Relaxed point defects in RbCuO (I4/mmm)

Each is one defect in a periodic cell, named by the atoms that it adds and removes. Nearby atoms may have rearranged, and its site needn't be the most stable one. Unless it was free, the lattice is the bulk crystal's, which may come from another functional.

One interstitial H atom (Cu16HO16Rb16, charge +1), loosely relaxed in r2SCAN:
49
Lattice="9.4766 0 -5.822 0 -9.4766 -5.822 0 9.4766 -5.822" pbc="T T T"
Rb 9.458 -2.857 -14.559
Rb 6.585 -0.001 -14.519
Rb 9.452 2.857 -14.548
H 3.233 0.042 -12.401
Cu 8.227 -8.213 -11.633
Rb 7.65 -4.761 -11.643
Rb 4.927 -2.06 -11.574
Cu 8.201 -1.273 -11.648
O 2.702 0.015 -11.594
O 6.9 0.007 -11.607
Cu 8.209 1.279 -11.645
Rb 4.948 2.082 -11.566
Rb 7.667 4.768 -11.646
Cu 8.233 8.204 -11.637
Rb 9.417 -2.917 -8.769
Rb 9.415 2.907 -8.763
O 4.645 -7.374 -8.653
Cu 3.377 -6.064 -8.674
Cu 5.946 -6.08 -8.722
O 7.262 -4.819 -8.733
O 2.125 -4.742 -8.721
Cu 3.429 -3.469 -8.711
Cu 6 -3.509 -8.698
O 4.735 -2.194 -8.695
Rb 2.918 -0.002 -8.723
Rb 6.588 -0.002 -8.697
O 4.737 2.192 -8.687
Cu 3.426 3.46 -8.708
Cu 5.999 3.513 -8.697
O 2.124 4.733 -8.72
O 7.266 4.819 -8.746
Cu 3.383 6.049 -8.683
Cu 5.954 6.083 -8.724
O 4.647 7.366 -8.665
O 0.006 -2.567 -5.851
Cu 1.287 -1.275 -5.921
O 2.593 0.004 -5.943
Cu 1.294 1.288 -5.91
O 0.063 6.931 -5.856
Cu 1.338 8.186 -5.86
Cu 1.334 -8.161 -5.845
O 0.043 -6.924 -5.843
Rb 1.894 -4.704 -5.81
Rb 4.764 -1.896 -5.807
O 6.929 -0.01 -5.781
Rb 4.768 1.89 -5.802
O 0.012 2.575 -5.843
Rb 1.902 4.707 -5.809
Rb 2.766 -0.01 -3.195

One interstitial H atom (Cu16HO16Rb16, charge -1), loosely relaxed in r2SCAN:
49
Lattice="9.4766 0 -5.822 0 -9.4766 -5.822 0 9.4766 -5.822" pbc="T T T"
Rb 6.691 0.015 -14.591
Rb 7.638 -4.728 -11.678
Rb 4.75 -1.839 -11.678
O 2.6 0.013 -11.723
Rb 4.752 1.867 -11.677
Rb 7.646 4.752 -11.679
Cu 8.2 -1.275 -11.636
O 6.907 0.015 -11.637
Cu 8.207 1.299 -11.625
H 0.012 0.012 -8.871
O 4.754 -7.295 -8.762
Cu 6.039 -6.006 -8.762
O 2.177 -4.719 -8.756
O 7.335 -4.728 -8.769
Cu 3.473 -3.44 -8.756
Cu 6.043 -3.444 -8.765
Rb 0.015 -2.784 -8.772
O 4.757 -2.152 -8.767
Rb 2.798 0.006 -8.771
Rb 6.583 0.015 -8.762
O 4.749 2.181 -8.763
Rb 0.008 2.795 -8.766
Cu 3.463 3.467 -8.751
Cu 6.035 3.473 -8.76
O 2.175 4.751 -8.759
O 7.332 4.753 -8.764
Cu 3.473 6.032 -8.756
Cu 6.041 6.034 -8.76
O 4.758 7.323 -8.764
Cu 3.467 -6.006 -8.749
Cu 1.305 -8.176 -5.914
O 0.016 -6.881 -5.897
Rb 1.865 -4.724 -5.851
Rb 4.755 -1.84 -5.855
Cu 8.199 -1.278 -5.928
O 6.904 0.013 -5.897
Cu 8.205 1.297 -5.916
Rb 4.755 1.866 -5.854
O 0.014 6.905 -5.9
Cu 1.3 8.203 -5.916
O 0.013 -2.567 -5.816
Cu 1.301 -1.272 -5.807
O 2.603 0.01 -5.82
Cu 1.308 1.298 -5.802
O 0.02 2.593 -5.813
Rb 1.863 4.754 -5.85
Rb 0.015 -2.89 -2.94
Rb 2.922 0.012 -2.944
Rb 0.015 2.917 -2.941

One interstitial H atom (Cu16HO16Rb16, atomic moments summing to 1 μB), loosely relaxed in r2SCAN:
49
Lattice="9.4766 0 -5.822 0 -9.4766 -5.822 0 9.4766 -5.822" pbc="T T T"
Rb 6.681 0.015 -14.588
Rb 7.632 -4.726 -11.68
Rb 4.753 -1.847 -11.678
O 2.586 0.013 -11.722
Rb 4.752 1.875 -11.678
Rb 7.636 4.751 -11.678
Cu 8.198 -1.277 -11.64
O 6.921 0.013 -11.636
Cu 8.205 1.298 -11.63
H 0.012 0.012 -8.873
O 4.753 -7.29 -8.762
Cu 6.04 -6.008 -8.763
O 2.181 -4.72 -8.757
O 7.329 -4.728 -8.77
Cu 3.47 -3.438 -8.758
Cu 6.043 -3.442 -8.765
Rb 0.015 -2.793 -8.769
O 4.756 -2.156 -8.767
Rb 2.812 0.008 -8.769
Rb 6.569 0.013 -8.762
O 4.75 2.185 -8.763
Rb 0.01 2.81 -8.764
Cu 3.462 3.465 -8.75
Cu 6.038 3.471 -8.76
O 2.18 4.751 -8.76
O 7.327 4.753 -8.765
Cu 3.471 6.035 -8.757
Cu 6.042 6.036 -8.761
O 4.758 7.319 -8.764
Cu 3.464 -6.009 -8.75
Cu 1.308 -8.174 -5.909
O 0.018 -6.897 -5.898
Rb 1.874 -4.725 -5.852
Rb 4.754 -1.848 -5.854
Cu 8.2 -1.277 -5.923
O 6.923 0.015 -5.896
Cu 8.206 1.301 -5.912
Rb 4.752 1.874 -5.854
Rb 1.873 4.75 -5.851
O 0.015 6.924 -5.899
Cu 1.303 8.204 -5.912
O 0.012 -2.555 -5.815
Cu 1.3 -1.274 -5.81
O 2.586 0.009 -5.819
Cu 1.306 1.298 -5.805
O 0.018 2.577 -5.815
Rb 0.013 -2.905 -2.942
Rb 2.936 0.012 -2.946
Rb 0.014 2.931 -2.944
